Relaxed crystal structures

Cs2PtHg (Fm-3m), relaxed in r2SCAN+rVV10:
{"group": "Fm-3m", "cell": {"a": 8.267}, "sites": [["Hg", "4a", 0, 0, 0], ["Cs", "8c", 0.25, 0.25, 0.25], ["Pt", "4b", 0.5, 0.5, 0.5]]}

CsKAu2 (Fm-3m), relaxed in r2SCAN+rVV10:
{"group": "Fm-3m", "cell": {"a": 8.108}, "sites": [["Cs", "4a", 0, 0, 0], ["Au", "8c", 0.25, 0.25, 0.25], ["K", "4b", 0.5, 0.5, 0.5]]}

Cs2HgS (Fm-3m), relaxed in PBE:
{"group": "Fm-3m", "cell": {"a": 8.574}, "sites": [["Hg", "4a", 0, 0, 0], ["Cs", "8c", 0.25, 0.25, 0.25], ["S", "4b", 0.5, 0.5, 0.5]]}

Cs2PtKr (Fm-3m), relaxed in r2SCAN+rVV10:
{"group": "Fm-3m", "cell": {"a": 8.355}, "sites": [["Kr", "4a", 0, 0, 0], ["Cs", "8c", 0.25, 0.25, 0.25], ["Pt", "4b", 0.5, 0.5, 0.5]]}

Cs2PtXe (Fm-3m), relaxed in r2SCAN+rVV10:
{"group": "Fm-3m", "cell": {"a": 8.577}, "sites": [["Xe", "4a", 0, 0, 0], ["Cs", "8c", 0.25, 0.25, 0.25], ["Pt", "4b", 0.5, 0.5, 0.5]]}

CsRb2As (Fm-3m), relaxed in r2SCAN+rVV10:
{"group": "Fm-3m", "cell": {"a": 8.451}, "sites": [["Cs", "4a", 0, 0, 0], ["Rb", "8c", 0.25, 0.25, 0.25], ["As", "4b", 0.5, 0.5, 0.5]]}
